Relaxed structures: Cmc21 Si2N2O(110) on Pbcn BiVO4(010)

1 cell of Si2N2O(110) on 1 of BiVO4(010), with [001] along [100]; the film is strained by +3.4% and +0.8% in the plane and −1.1% along its normal. The learned potential PET-MAD placed the film on the substrate, for up to three pairs of terminations. DFT then relaxed up to 6 Å on each side of the interface, with the rest of the substrate held and the rest of the film rigid, and the same atoms of each slab alone.

The strained slab of Cmc21 Si2N2O(110) alone (16 N, 8 O and 16 Si atoms), relaxed in r2SCAN+rVV10:
40
Lattice="5.0138 0 0 0 5.2567 0 0 0 30.24" pbc="T T F"
N 3.289 5.016 6.68
Si 4.794 4.659 7.092
O 0.339 3.166 7.204
N 0.789 0.578 7.748
Si 2.508 0.33 8.031
Si 4.988 2.001 8.323
N 3.281 1.815 8.613
O 2.614 4.472 9.252
Si 2.472 2.914 9.704
N 0.772 2.487 9.777
N 3.282 2.77 11.229
Si 4.976 2.378 11.308
O 0.179 0.861 11.85
N 0.769 3.495 12.372
Si 2.472 3.251 12.685
Si 4.98 4.925 12.937
N 3.278 4.68 13.253
O 2.686 2.06 13.772
Si 2.474 0.539 14.317
N 0.774 0.149 14.396
N 3.278 0.42 15.845
Si 4.979 0.033 15.922
O 0.179 3.77 16.467
N 0.769 1.148 16.988
Si 2.472 0.904 17.302
Si 4.98 2.577 17.554
N 3.278 2.332 17.87
O 2.686 4.97 18.389
Si 2.471 3.45 18.93
N 0.776 3.064 19.008
Si 4.979 2.921 20.53
N 3.28 3.339 20.458
O 0.117 1.367 20.989
N 0.776 4.022 21.615
Si 2.483 3.83 21.911
Si 0.002 0.244 22.203
N 3.298 5.256 22.477
O 2.84 2.662 23.03
Si 2.286 1.166 23.137
N 0.783 0.806 23.56
